Relaxed surfaces of Zr2CO (C2/c)

Miller indices refer to the conventional cell with roughly a = 6.6 Å, b = 13.2 Å, c = 5.7 Å, beta = 124.8°. A slab's termination, or an adsorbate's site, needn't be the most stable one. Unless it was free, the lattice is the bulk crystal's, which may come from another functional.

A (100) slab (16 C, 16 O and 32 Zr atoms), relaxed in r2SCAN:
64
Lattice="5.7003 0 0 0 13.1219 0 0 0 28.511" pbc="T T F"
O 1.455 7.552 7.844
Zr 2.41 5.87 8.895
Zr 5.367 7.35 8.94
Zr 5.192 4.083 9.11
Zr 2.32 8.994 9.077
C 3.383 4.153 10.217
C 0.505 5.716 10.199
C 3.33 7.414 10.202
C 0.525 8.98 10.233
O 3.208 10.554 10.349
O 0.353 2.583 10.362
O 3.257 0.813 10.483
Zr 1.355 0.917 11.539
Zr 4.14 2.359 11.511
Zr 1.524 4.12 11.475
Zr 4.294 5.812 11.483
Zr 1.447 7.304 11.527
Zr 4.368 9.043 11.484
Zr 4.087 12.26 11.516
Zr 1.347 10.613 11.635
C 5.165 0.829 12.874
C 2.302 2.449 12.882
O 5.201 4.115 12.933
C 5.168 10.662 12.889
C 2.332 12.305 12.876
O 2.398 5.71 12.953
O 5.201 7.407 12.963
O 2.333 9.043 12.955
Zr 3.272 0.818 14.124
Zr 0.409 12.316 14.084
Zr 0.479 2.486 14.199
Zr 3.358 10.668 14.199
Zr 3.219 4.075 14.312
Zr 0.34 9.015 14.312
Zr 0.426 5.743 14.387
Zr 3.289 7.367 14.428
O 4.197 12.276 15.548
O 1.3 0.851 15.558
O 4.198 2.446 15.578
C 1.396 4.112 15.629
C 4.233 5.732 15.637
C 1.366 7.378 15.635
C 4.23 9.021 15.622
O 1.365 10.64 15.556
Zr 2.351 9.069 16.876
Zr 5.104 0.749 17.028
Zr 2.174 2.441 17.036
Zr 5.258 4.202 17
Zr 2.343 5.644 16.972
Zr 5.312 7.422 16.995
Zr 5.03 10.64 17.027
Zr 2.251 12.379 16.984
O 0.441 5.748 18.028
O 3.345 3.978 18.149
O 0.49 9.129 18.162
C 3.193 0.845 18.313
C 0.315 2.408 18.294
C 3.173 10.703 18.278
C 0.368 12.269 18.309
Zr 4.207 2.478 19.401
Zr 1.378 10.689 19.434
Zr 1.288 0.691 19.616
Zr 4.031 12.333 19.571
O 2.243 12.131 20.667
